Relaxed point defects in BaBi2O4 (C2/m)

Each is one defect in a periodic cell, named by the atoms that it adds and removes. Nearby atoms may have rearranged, and its site needn't be the most stable one. Unless it was free, the lattice is the bulk crystal's, which may come from another functional.

V in place of one Bi atom (Ba8Bi15O32V, charge +2), loosely relaxed in r2SCAN+rVV10:
56
Lattice="0.4876 -8.8505 -6.0565 -0.4876 -8.8505 6.0565 -9.3063 -2.2126 -6.5615" pbc="T T T"
Ba -3.818 -8.879 -7.873
Bi -7.191 -6.759 -7.804
Bi -7.217 -15.409 -7.562
Bi -7.2 -11.153 -7.571
O -5.196 -6.611 -7.435
O -5.19 -11.069 -7.278
O -7.265 -8.771 -6.93
O -7.277 -13.274 -6.805
O -7.635 -6.227 -5.765
O -7.649 -2.593 -5.755
O -1.268 -11.059 -5.584
O -7.79 -15.565 -5.435
O -7.784 -10.981 -5.445
O -3.524 -13.244 -5.175
O -3.548 -8.879 -5.226
Bi -8.083 -8.845 -4.962
Bi -8.064 -17.707 -4.942
Bi -1.531 -8.864 -4.94
Bi -8.168 -13.286 -4.786
Ba -4.88 -6.618 -4.758
Ba -4.874 -15.483 -4.652
Bi -8.14 -4.418 -4.723
Ba -4.912 -11.074 -4.635
O -6.369 -17.75 -3.794
O -6.42 -8.814 -3.765
O -6.38 -4.405 -3.677
O -6.47 -13.29 -3.648
O -2.868 -15.554 -2.737
O -2.864 -11.035 -2.738
O -2.931 -6.603 -2.737
O -2.537 -2.201 -2.551
O -9.537 -13.261 -2.347
Ba -4.232 -13.287 -1.877
Ba -4.333 -8.824 -1.833
Ba -4.312 -4.429 -1.784
Bi -7.703 -10.929 -1.748
Bi -1.167 -15.574 -1.611
Bi -1.154 -11.049 -1.617
Bi -1.206 -6.601 -1.642
O -5.71 -11.121 -1.384
V -1.347 -2.226 -1.334
O -5.699 -6.621 -1.206
O -1.442 -13.319 -1.062
O -1.474 -8.796 -1.061
O -1.521 -17.917 -1
O -1.517 -4.183 -1.014
O -7.751 -8.921 -0.86
O -1.919 -15.55 0.373
O -1.917 -11.054 0.381
O -1.93 -6.562 0.351
O -3.998 -13.257 0.792
O -4.014 -8.873 0.827
Bi -1.973 -13.281 1.053
Bi -1.988 -8.841 1.065
Bi -1.988 -4.419 1.108
Ba -5.401 -11.086 1.257

V in place of one Bi atom (Ba8Bi15O32V), loosely relaxed in r2SCAN+rVV10:
56
Lattice="0.4876 -8.8505 -6.0565 -0.4876 -8.8505 6.0565 -9.3063 -2.2126 -6.5615" pbc="T T T"
Ba -3.978 -8.778 -7.8
Bi -7.206 -15.414 -7.676
Bi -7.221 -11.156 -7.617
Bi -7.351 -6.539 -7.385
O -5.19 -11.061 -7.347
O -5.298 -6.58 -7.182
O -7.212 -13.3 -6.899
O -7.409 -8.859 -6.904
O -1.389 -11.023 -5.657
O -7.635 -15.521 -5.53
O -7.694 -11.134 -5.49
O -7.683 -2.154 -5.534
O -3.489 -13.263 -5.265
O -7.786 -6.774 -5.258
O -3.557 -8.855 -5.149
Bi -8.026 -4.402 -4.983
Bi -8.002 -17.663 -4.891
Bi -8.097 -8.948 -4.863
Bi -1.528 -8.872 -4.937
Ba -4.832 -15.498 -4.763
Bi -8.046 -13.331 -4.839
Ba -4.909 -11.113 -4.701
Ba -4.935 -6.633 -4.582
O -6.216 -17.699 -3.881
O -6.312 -4.382 -3.76
O -6.314 -13.318 -3.725
O -6.366 -8.99 -3.722
O -2.834 -11.102 -2.762
O -2.984 -15.524 -2.688
O -2.866 -6.612 -2.716
O -2.756 -2.16 -2.568
Ba -4.271 -8.891 -1.882
Ba -4.327 -13.3 -1.805
Ba -4.324 -4.43 -1.832
Bi -1.217 -15.593 -1.651
Bi -1.094 -11.114 -1.671
Bi -7.712 -10.892 -1.584
Bi -1.126 -6.596 -1.638
O -5.663 -6.672 -1.367
V -1.488 -2.168 -1.433
O -5.702 -11.073 -1.244
O -1.445 -13.342 -1.083
O -1.379 -8.808 -1.099
O -1.497 -4.122 -1.068
O -1.62 -17.883 -1.03
O -7.899 -8.818 -0.935
O -1.873 -15.555 0.371
O -1.849 -11.074 0.364
O -1.839 -6.536 0.353
O -3.924 -8.875 0.745
O -3.96 -13.279 0.851
Bi -1.933 -13.306 1.044
Bi -1.907 -8.884 1.016
Bi -1.958 -4.355 1.067
Ba -5.356 -11.055 1.365
O -0.481 -10.91 3.92

V in place of one Bi atom (Ba8Bi15O32V, charge -2), loosely relaxed in r2SCAN+rVV10:
56
Lattice="0.4876 -8.8505 -6.0565 -0.4876 -8.8505 6.0565 -9.3063 -2.2126 -6.5615" pbc="T T T"
O -7.937 -11.7 -8.65
Ba -3.822 -8.922 -8.049
O -7.61 -9.047 -7.78
Bi -7.321 -6.552 -7.787
V -7.207 -10.712 -7.456
O -5.478 -10.98 -7.397
Bi -7.541 -15.601 -7.341
O -7.38 -4.498 -6.894
O -7.744 -11.096 -5.859
O -1.284 -11.147 -5.579
O -7.623 -6.742 -5.583
O -3.522 -8.999 -5.428
O -7.646 -2.372 -5.448
O -3.61 -13.239 -5.179
Bi -1.534 -8.986 -5.001
Bi -8.108 -13.401 -4.89
Ba -4.766 -6.698 -4.919
Ba -5.095 -11.028 -4.718
Bi -7.953 -4.447 -4.722
Bi -8.062 -17.902 -4.597
O -7.896 -15.679 -4.645
Ba -5.04 -15.502 -4.587
Bi -8.105 -8.286 -4.182
O -6.113 -17.88 -4.003
O -6.078 -4.579 -3.922
O -6.131 -8.805 -3.791
O -6.387 -13.146 -3.665
O -2.906 -15.499 -2.721
O -2.932 -10.994 -2.735
O -3.1 -6.634 -2.717
O -2.988 -2.338 -2.67
Ba -4.303 -13.233 -1.97
Ba -4.512 -4.498 -1.777
Ba -4.443 -8.808 -1.716
Bi -1.287 -6.655 -1.691
Bi -1.177 -15.557 -1.59
O -5.77 -15.547 -1.553
Bi -1.161 -10.971 -1.65
Bi -1.19 -2.324 -1.646
Bi -7.784 -11.241 -1.527
O -5.755 -11.075 -1.301
O -1.492 -17.788 -1.052
O -1.411 -13.313 -1.073
O -1.639 -8.839 -1.085
O -5.948 -6.667 -1.121
O -1.644 -4.478 -1.047
O -8.174 -8.901 -0.722
O -2.026 -6.656 0.329
O -1.946 -15.546 0.401
O -1.881 -11.061 0.375
O -3.943 -13.314 0.605
O -3.973 -8.856 0.949
Bi -1.95 -13.286 1.015
Bi -1.937 -8.808 1.071
Bi -2.067 -4.483 1.09
Ba -5.302 -11.168 1.294

V in place of one Bi atom (Ba8Bi15O32V, charge -1, atomic moments summing to 0.9 μB), loosely relaxed in r2SCAN+rVV10:
56
Lattice="0.4876 -8.8505 -6.0565 -0.4876 -8.8505 6.0565 -9.3063 -2.2126 -6.5615" pbc="T T T"
Ba -3.98 -8.798 -7.813
Bi -7.231 -15.381 -7.641
Bi -7.266 -11.151 -7.564
Bi -7.372 -6.475 -7.355
O -5.231 -11.063 -7.306
O -5.306 -6.578 -7.18
O -7.292 -13.297 -6.867
O -7.447 -8.875 -6.871
O -1.407 -11.038 -5.714
O -7.692 -2.178 -5.6
O -7.665 -15.532 -5.495
O -7.726 -11.145 -5.433
O -3.477 -13.277 -5.269
O -3.544 -8.854 -5.167
O -7.786 -6.783 -5.211
Bi -1.499 -8.906 -4.989
Bi -8.016 -4.391 -4.984
Bi -8.012 -17.684 -4.9
Ba -4.857 -15.481 -4.759
Bi -8.103 -13.329 -4.755
Bi -8.11 -8.944 -4.836
Ba -4.906 -11.122 -4.686
Ba -4.945 -6.644 -4.581
O -6.218 -17.728 -3.902
O -6.304 -4.364 -3.763
O -6.328 -13.316 -3.703
O -6.367 -9.012 -3.702
O -3.015 -15.522 -2.681
O -2.878 -11.085 -2.744
O -2.896 -6.608 -2.697
O -2.807 -2.166 -2.592
O -9.573 -13.125 -2.527
Ba -4.274 -8.869 -1.874
Ba -4.328 -13.307 -1.799
Ba -4.302 -4.394 -1.838
Bi -1.232 -15.589 -1.666
Bi -1.129 -11.096 -1.662
Bi -7.704 -10.859 -1.646
Bi -1.127 -6.54 -1.649
V -1.428 -2.121 -1.506
O -5.687 -6.644 -1.356
O -5.704 -11.079 -1.248
O -1.608 -17.815 -1.093
O -1.476 -13.329 -1.076
O -1.403 -8.836 -1.087
O -1.477 -4.266 -1.112
O -7.902 -8.804 -0.936
O -1.832 -15.549 0.378
O -1.878 -11.083 0.372
O -1.796 -6.579 0.37
O -3.938 -8.845 0.739
O -3.97 -13.307 0.848
Bi -1.94 -13.307 1.047
Bi -1.918 -8.867 1.019
Bi -1.925 -4.337 1.018
Ba -5.319 -11.054 1.362

V in place of one Bi atom (Ba8Bi15O32V, charge +1, atomic moments summing to 0.7 μB), loosely relaxed in r2SCAN+rVV10:
56
Lattice="0.4876 -8.8505 -6.0565 -0.4876 -8.8505 6.0565 -9.3063 -2.2126 -6.5615" pbc="T T T"
O -7.973 -10.596 -8.321
Ba -3.906 -8.841 -7.894
Bi -7.136 -6.165 -7.873
O -5.215 -6.57 -7.38
O -5.44 -11.074 -7.19
O -7.442 -13.17 -7.08
V -7.121 -11.407 -7.138
O -7.301 -4.278 -6.901
O -7.848 -15.485 -5.576
O -1.413 -11.028 -5.634
O -7.729 -6.509 -5.631
O -7.621 -11.066 -5.467
O -7.688 -2.187 -5.487
O -3.659 -13.159 -5.155
O -3.632 -8.881 -5.225
Bi -8.231 -13.456 -5.006
Bi -1.591 -8.84 -4.976
Bi -8.088 -8.564 -5.016
Bi -8.033 -17.789 -4.751
Ba -4.838 -6.544 -4.753
Bi -8.018 -4.356 -4.834
Ba -4.884 -15.501 -4.7
Ba -4.935 -10.981 -4.494
O -6.229 -4.415 -3.855
O -6.247 -17.632 -3.806
O -6.707 -13.603 -3.537
O -6.653 -8.469 -3.492
O -2.893 -15.498 -2.775
O -2.926 -6.585 -2.755
O -2.885 -11.002 -2.709
O -3.077 -2.19 -2.659
Ba -4.223 -13.255 -1.875
Ba -4.304 -8.768 -1.803
Ba -4.409 -4.417 -1.798
Bi -7.685 -6.944 -1.7
Bi -1.189 -15.501 -1.636
Bi -7.755 -10.971 -1.598
Bi -1.124 -10.963 -1.626
Bi -1.206 -6.596 -1.617
Bi -1.302 -2.208 -1.634
O -5.717 -11.038 -1.499
O -5.737 -6.617 -1.224
O -1.472 -13.254 -1.082
O -1.591 -17.701 -1.044
O -1.613 -8.794 -1.05
O -1.656 -4.379 -1.031
O -7.717 -8.878 -0.736
O -2.018 -15.477 0.349
O -1.701 -11.029 0.447
O -2.017 -6.582 0.377
O -3.973 -13.197 0.715
O -4.007 -8.853 0.815
Bi -1.961 -13.294 1.03
Bi -1.992 -8.76 1.08
Bi -2.094 -4.368 1.099
Ba -5.371 -11.046 1.264

V in place of one Bi atom (Ba8Bi15O32V, charge +2), loosely relaxed in HSE06:
56
Lattice="0.4876 -8.8505 -6.0565 -0.4876 -8.8505 6.0565 -9.3063 -2.2126 -6.5615" pbc="T T T"
Ba -3.828 -8.885 -7.871
Bi -7.205 -6.771 -7.756
Bi -7.223 -15.406 -7.535
Bi -7.2 -11.147 -7.547
O -5.219 -6.632 -7.413
O -5.206 -11.07 -7.261
O -7.319 -8.767 -6.925
O -7.324 -13.272 -6.823
O -7.631 -6.208 -5.744
O -7.658 -2.62 -5.732
O -1.26 -11.058 -5.573
O -7.777 -15.555 -5.43
O -7.758 -10.987 -5.442
O -3.497 -13.253 -5.186
O -3.516 -8.87 -5.247
Bi -1.507 -8.854 -4.969
Bi -8.044 -17.674 -4.915
Bi -8.05 -8.874 -4.936
Bi -8.122 -13.28 -4.789
Ba -4.84 -6.613 -4.759
Bi -8.107 -4.425 -4.675
Ba -4.834 -15.495 -4.645
Ba -4.869 -11.065 -4.636
O -6.331 -17.754 -3.837
O -6.367 -8.8 -3.813
O -6.407 -13.29 -3.711
O -6.333 -4.404 -3.693
O -2.917 -15.559 -2.692
O -2.942 -11.033 -2.687
O -2.974 -6.597 -2.688
O -2.558 -2.204 -2.531
O -9.595 -13.267 -2.358
Ba -4.273 -13.287 -1.883
Ba -4.36 -8.815 -1.829
Ba -4.33 -4.432 -1.77
Bi -1.197 -11.048 -1.661
Bi -7.729 -10.922 -1.696
Bi -1.231 -6.601 -1.652
Bi -1.196 -15.572 -1.627
O -5.747 -11.104 -1.354
V -1.379 -2.228 -1.323
O -5.724 -6.615 -1.174
O -1.46 -13.317 -1.103
O -1.485 -8.796 -1.095
O -1.543 -17.908 -1.001
O -1.546 -4.194 -1.009
O -7.811 -8.927 -0.851
O -1.89 -6.576 0.347
O -1.875 -15.538 0.366
O -1.858 -11.053 0.352
O -3.973 -13.247 0.758
O -3.981 -8.888 0.803
Bi -1.955 -13.267 1
Bi -1.965 -8.857 1.019
Bi -1.967 -4.429 1.085
Ba -5.381 -11.087 1.254

V in place of one Bi atom (Ba8Bi15O32V, charge +1, atomic moments summing to 0.9 μB), loosely relaxed in HSE06:
56
Lattice="0.4876 -8.8505 -6.0565 -0.4876 -8.8505 6.0565 -9.3063 -2.2126 -6.5615" pbc="T T T"
Ba -3.795 -8.91 -7.898
Bi -7.25 -6.749 -7.761
Bi -7.252 -15.389 -7.508
Bi -7.242 -11.14 -7.523
O -5.255 -6.616 -7.432
O -5.244 -11.067 -7.253
O -7.377 -8.767 -6.924
O -7.382 -13.265 -6.807
O -7.633 -6.228 -5.726
O -7.679 -2.622 -5.705
O -1.256 -11.068 -5.599
O -7.795 -15.557 -5.402
O -7.776 -10.978 -5.412
O -3.476 -8.877 -5.288
O -3.468 -13.245 -5.204
Bi -1.458 -8.889 -5.026
Bi -8.044 -17.687 -4.906
Bi -8.046 -8.854 -4.918
Ba -4.817 -6.633 -4.784
Bi -8.15 -13.271 -4.732
Bi -8.121 -4.439 -4.665
Ba -4.827 -15.478 -4.64
Ba -4.848 -11.058 -4.645
O -6.314 -17.767 -3.856
O -6.326 -8.784 -3.849
O -6.383 -13.279 -3.742
O -6.344 -4.415 -3.692
O -2.935 -15.556 -2.682
O -2.979 -11.021 -2.666
O -3.014 -6.598 -2.674
O -2.626 -2.22 -2.516
O -9.366 -13.282 -2.251
Ba -4.274 -13.289 -1.885
Ba -4.389 -8.81 -1.815
Ba -4.301 -4.403 -1.778
Bi -7.781 -10.971 -1.684
Bi -1.219 -11.033 -1.658
Bi -1.243 -6.57 -1.67
Bi -1.192 -15.578 -1.644
V -1.29 -2.231 -1.387
O -5.789 -11.136 -1.342
O -5.752 -6.6 -1.155
O -1.47 -17.814 -1.062
O -1.474 -13.284 -1.102
O -1.512 -8.819 -1.09
O -1.487 -4.313 -1.062
O -7.855 -8.938 -0.853
O -1.861 -6.606 0.35
O -1.837 -15.512 0.363
O -1.861 -11.052 0.362
O -3.975 -13.257 0.748
O -3.989 -8.876 0.803
Bi -1.951 -13.266 0.996
Bi -1.968 -8.843 1.02
Bi -1.928 -4.403 1.038
Ba -5.36 -11.09 1.258

V in place of one Bi atom (Ba8Bi15O32V), loosely relaxed in HSE06:
56
Lattice="0.4876 -8.8505 -6.0565 -0.4876 -8.8505 6.0565 -9.3063 -2.2126 -6.5615" pbc="T T T"
Ba -4.02 -8.765 -7.788
Bi -7.207 -15.42 -7.642
Bi -7.226 -11.139 -7.575
O -5.207 -11.059 -7.329
Bi -7.375 -6.536 -7.324
O -5.337 -6.578 -7.153
O -7.24 -13.301 -6.903
O -7.439 -8.861 -6.88
O -1.381 -11.021 -5.646
O -7.616 -15.522 -5.518
O -7.671 -11.144 -5.472
O -7.674 -2.156 -5.501
O -3.475 -13.267 -5.294
O -3.541 -8.846 -5.166
O -7.774 -6.777 -5.215
Bi -1.521 -8.866 -4.97
Bi -7.965 -17.656 -4.876
Bi -7.997 -13.331 -4.852
Bi -7.997 -4.401 -4.948
Ba -4.787 -15.506 -4.776
Bi -8.06 -8.955 -4.84
Ba -4.876 -11.109 -4.695
Ba -4.908 -6.628 -4.581
O -6.173 -17.697 -3.918
O -6.255 -13.328 -3.779
O -6.253 -4.375 -3.805
O -6.322 -8.994 -3.75
O -2.901 -11.1 -2.712
O -2.907 -6.61 -2.673
O -3.041 -15.527 -2.642
O -2.781 -2.157 -2.558
Ba -4.297 -8.884 -1.882
Ba -4.375 -13.302 -1.802
Ba -4.348 -4.431 -1.838
Bi -1.261 -15.6 -1.668
Bi -1.135 -11.119 -1.704
Bi -1.15 -6.599 -1.656
Bi -7.726 -10.894 -1.533
O -5.68 -6.664 -1.355
V -1.529 -2.169 -1.42
O -5.729 -11.059 -1.216
O -1.464 -13.343 -1.121
O -1.386 -8.808 -1.135
O -1.539 -4.13 -1.079
O -1.667 -17.875 -1.037
O -7.917 -8.828 -0.917
O -1.794 -11.072 0.336
O -1.799 -6.543 0.338
O -1.837 -15.548 0.359
O -3.884 -8.881 0.716
O -3.924 -13.275 0.824
Bi -1.907 -13.303 0.995
Bi -1.879 -8.892 0.968
Bi -1.954 -4.361 1.027
Ba -5.321 -11.054 1.362
O -0.541 -10.917 3.915

V in place of one Bi atom (Ba8Bi15O32V, charge -1, atomic moments summing to 0.9 μB), loosely relaxed in HSE06:
56
Lattice="0.4876 -8.8505 -6.0565 -0.4876 -8.8505 6.0565 -9.3063 -2.2126 -6.5615" pbc="T T T"
Ba -4.009 -8.8 -7.802
Bi -7.23 -15.392 -7.617
Bi -7.279 -11.127 -7.525
O -5.26 -11.058 -7.282
Bi -7.391 -6.462 -7.288
O -5.342 -6.575 -7.145
O -7.317 -13.302 -6.876
O -7.473 -8.886 -6.838
O -1.399 -11.038 -5.693
O -7.684 -2.186 -5.569
O -7.644 -15.54 -5.494
O -7.717 -11.163 -5.415
O -3.466 -13.275 -5.29
O -3.531 -8.851 -5.18
O -7.763 -6.791 -5.166
Bi -1.501 -8.897 -5.015
Bi -7.959 -4.391 -4.965
Bi -7.971 -17.679 -4.888
Ba -4.815 -15.489 -4.77
Bi -8.059 -13.334 -4.785
Bi -8.079 -8.948 -4.807
Ba -4.882 -11.119 -4.68
Ba -4.908 -6.637 -4.579
O -6.174 -17.725 -3.935
O -6.227 -4.357 -3.815
O -6.291 -13.329 -3.748
O -6.325 -9.019 -3.725
O -2.938 -11.086 -2.701
O -2.937 -6.602 -2.653
O -3.071 -15.522 -2.639
O -2.846 -2.162 -2.589
Ba -4.292 -8.863 -1.871
Ba -4.367 -13.309 -1.797
Ba -4.32 -4.379 -1.839
Bi -1.275 -15.598 -1.681
Bi -1.167 -11.098 -1.693
Bi -1.159 -6.527 -1.656
Bi -7.711 -10.867 -1.594
V -1.461 -2.115 -1.499
O -5.702 -6.633 -1.344
O -5.723 -11.067 -1.228
O -1.666 -17.795 -1.091
O -1.493 -13.328 -1.116
O -1.412 -8.842 -1.126
O -1.523 -4.286 -1.116
O -7.903 -8.824 -0.919
O -1.83 -11.083 0.341
O -1.804 -15.534 0.364
O -1.772 -6.594 0.36
O -3.903 -8.844 0.71
O -3.936 -13.307 0.815
Bi -1.916 -13.304 0.995
Bi -1.892 -8.873 0.968
Bi -1.931 -4.344 0.989
Ba -5.268 -11.049 1.354
O -0.332 -10.914 4.024

V in place of one Bi atom (Ba8Bi15O32V, charge -2), loosely relaxed in HSE06:
56
Lattice="0.4876 -8.8505 -6.0565 -0.4876 -8.8505 6.0565 -9.3063 -2.2126 -6.5615" pbc="T T T"
Ba -3.925 -8.803 -7.741
Bi -7.268 -11.13 -7.565
Bi -7.384 -15.487 -7.489
Bi -7.382 -6.648 -7.461
O -5.256 -11.107 -7.297
O -5.371 -6.682 -7.2
O -7.512 -13.291 -6.908
O -7.429 -8.886 -6.889
O -7.278 -4.451 -6.762
O -1.465 -10.898 -6.248
O -7.738 -11.096 -5.464
O -7.761 -15.49 -5.379
O -7.822 -6.688 -5.361
O -7.815 -2.23 -5.37
O -3.378 -13.396 -5.287
O -3.481 -8.723 -5.16
Bi -1.378 -8.56 -5.193
O -3.56 -4.423 -5.046
Bi -8.077 -8.939 -4.874
Bi -8.057 -17.68 -4.781
Bi -8.118 -13.246 -4.796
Bi -8.136 -4.406 -4.828
Ba -4.941 -15.464 -4.674
Ba -4.744 -11.093 -4.714
O -1.16 -6.399 -4.678
Ba -4.981 -6.652 -4.599
O -6.308 -8.94 -3.856
O -6.253 -17.686 -3.758
O -6.31 -13.219 -3.813
O -6.43 -4.373 -3.71
O -2.946 -2.038 -2.776
O -3.227 -15.477 -2.593
O -3.195 -11.148 -2.609
O -3.242 -6.695 -2.53
Bi -1.274 -15.037 -2.161
Bi -1.276 -6.881 -2.157
O -1.44 -4.164 -1.857
Bi -1.368 -11.038 -1.752
Ba -4.538 -8.891 -1.804
Ba -4.381 -4.471 -1.819
V -1.576 -2.432 -1.808
Ba -4.578 -13.278 -1.644
Bi -7.891 -11.095 -1.424
O -5.861 -6.599 -1.259
O -1.635 -8.87 -1.202
O -5.871 -11.063 -1.141
O -1.712 -13.277 -0.992
O -7.89 -8.855 -0.751
O -1.599 -6.578 0.12
O -1.951 -10.931 0.29
O -4.009 -8.765 0.768
Bi -1.986 -8.819 0.934
Bi -1.812 -4.651 0.992
Bi -2.009 -13.143 1.212
Ba -5.444 -11.006 1.419
O -0.697 -10.47 3.683
